Relaxed structures: Pm-3m HfRu(110) on P-3m1 HfS2(0001)

4 cells of HfRu(110) on 5 of HfS2(0001), with [001] along [1-100]; the film is strained by −0.3% and −2.4% in the plane and +0.9% along its normal. The learned potential PET-MAD placed the film on the substrate, for up to three pairs of terminations. DFT then relaxed up to 6 Å on each side of the interface, with the rest of the substrate held and the rest of the film rigid, and the same atoms of each slab alone.

The interface (44 Hf, 24 Ru and 40 S atoms), relaxed in r2SCAN+rVV10:
108
Lattice="0 6.287 0 -9.0746 -3.1435 0 0 0 48" pbc="T T F"
S -7.261 -2.104 6.929
S -5.446 1.04 6.929
S -1.817 1.04 6.929
S -3.631 4.183 6.929
S -0.002 4.183 6.929
Hf -7.265 -0.014 8.365
Hf -3.635 -0.014 8.365
Hf -5.45 3.13 8.365
Hf -1.82 3.13 8.365
Hf -0.005 6.273 8.365
S -5.448 -1.055 9.799
S -7.263 2.088 9.799
S -3.633 2.088 9.799
S -0.003 2.088 9.799
S -1.818 5.232 9.799
S -7.26 -2.096 12.81
S -5.445 1.048 12.81
S -1.815 1.048 12.81
S -3.63 4.191 12.81
S 0 4.191 12.81
Hf -7.26 0 14.246
Hf -3.63 0 14.246
Hf 0 0 14.246
Hf -5.445 3.144 14.246
Hf -1.815 3.143 14.246
S -5.445 -1.048 15.682
S -7.26 2.096 15.682
S -3.63 2.096 15.682
S 0 2.096 15.682
S -1.815 5.239 15.682
S -7.26 -2.096 18.695
S -5.445 1.048 18.695
S -1.815 1.048 18.695
S -3.63 4.191 18.695
S 0 4.191 18.695
Hf -7.26 0 20.131
Hf -3.63 0 20.131
Hf 0 0 20.131
Hf -5.445 3.144 20.131
Hf -1.815 3.143 20.131
S -5.445 -1.048 21.567
S -7.26 2.096 21.567
S -3.63 2.096 21.567
S 0 2.096 21.567
S -1.815 5.239 21.567
S -5.438 1.057 24.382
S -7.423 -2.096 24.563
S -3.451 4.189 24.568
S -1.679 1.073 24.705
S -0.126 4.209 24.697
Hf -5.442 3.259 25.68
Hf -7.244 0.094 25.835
Hf -3.636 0.084 25.826
Hf -1.788 3.055 26.29
Hf -0.002 6.195 26.277
S -5.435 -1.051 27.288
S -6.984 2.106 27.404
S -3.889 2.105 27.403
S -8.831 -0.998 27.575
S -2.035 5.297 27.576
Hf -7.692 -2.535 29.427
Hf -7.695 0.615 29.443
Hf -3.171 0.618 29.44
Hf -3.172 3.756 29.432
Ru -5.431 -0.966 29.642
Ru -5.432 2.184 29.625
Ru -0.976 2.227 29.611
Ru -0.813 5.369 29.613
Ru -7.7 -0.952 31.793
Ru -3.164 -0.952 31.793
Hf -5.431 0.622 31.805
Hf -0.893 0.623 31.787
Ru -7.695 2.191 31.772
Ru -3.168 2.192 31.772
Hf -5.433 3.761 31.808
Hf -0.896 3.766 31.789
Hf -7.703 -2.521 34.1
Ru -5.432 -0.951 34.108
Hf -7.704 0.62 34.099
Hf -3.159 0.621 34.099
Ru -5.432 2.192 34.102
Ru -0.899 2.194 34.098
Hf -3.161 3.765 34.1
Ru -0.891 5.337 34.097
Ru -7.7 -0.95 36.391
Ru -3.163 -0.95 36.391
Hf -5.432 0.621 36.391
Hf -0.894 0.621 36.391
Ru -7.7 2.193 36.391
Ru -3.163 2.193 36.391
Hf -5.432 3.765 36.391
Hf -0.894 3.765 36.391
Hf -7.699 -2.523 38.738
Ru -5.431 -0.953 38.692
Hf -7.699 0.621 38.738
Hf -3.162 0.621 38.738
Ru -5.431 2.191 38.692
Ru -0.893 2.191 38.692
Hf -3.162 3.764 38.738
Ru -0.893 5.335 38.692
Ru -7.701 -0.953 40.827
Ru -3.163 -0.953 40.827
Ru -7.701 2.191 40.827
Ru -3.163 2.191 40.827
Hf -5.431 0.62 41.061
Hf -0.894 0.62 41.061
Hf -5.431 3.764 41.061
Hf -0.894 3.764 41.061

The strained slab of Pm-3m HfRu(110) alone (24 Hf and 24 Ru atoms), relaxed in r2SCAN+rVV10:
48
Lattice="0 6.287 0 -9.0746 -3.1435 0 0 0 25.6" pbc="T T F"
Hf -7.704 -2.519 7.031
Hf -7.704 0.625 7.031
Hf -3.166 0.625 7.031
Hf -3.166 3.768 7.031
Ru -5.435 -0.947 7.215
Ru -5.435 2.196 7.215
Ru -0.898 2.196 7.215
Ru -0.898 5.34 7.215
Hf -5.435 0.625 9.335
Hf -0.898 0.625 9.335
Hf -5.435 3.768 9.335
Hf -0.898 3.768 9.335
Ru -7.704 -0.947 9.366
Ru -3.166 -0.947 9.366
Ru -7.704 2.197 9.366
Ru -3.166 2.197 9.366
Hf -7.704 -2.518 11.65
Ru -5.435 -0.947 11.668
Hf -7.704 0.625 11.65
Hf -3.166 0.625 11.65
Ru -5.435 2.197 11.668
Ru -0.898 2.197 11.668
Hf -3.166 3.769 11.65
Ru -0.898 5.34 11.668
Ru -7.704 -0.946 13.944
Ru -3.166 -0.946 13.944
Hf -5.435 0.625 13.944
Hf -0.898 0.625 13.944
Ru -7.704 2.197 13.944
Ru -3.166 2.197 13.944
Hf -5.435 3.769 13.944
Hf -0.898 3.769 13.944
Ru -5.434 -0.949 16.246
Ru -5.434 2.195 16.246
Ru -0.897 2.195 16.246
Ru -0.897 5.338 16.246
Hf -7.702 -2.519 16.292
Hf -7.702 0.625 16.292
Hf -3.165 0.625 16.292
Hf -3.165 3.768 16.292
Ru -7.704 -0.949 18.381
Ru -3.167 -0.949 18.381
Ru -7.704 2.195 18.381
Ru -3.167 2.195 18.381
Hf -5.435 0.624 18.615
Hf -0.897 0.624 18.615
Hf -5.435 3.768 18.615
Hf -0.897 3.768 18.615
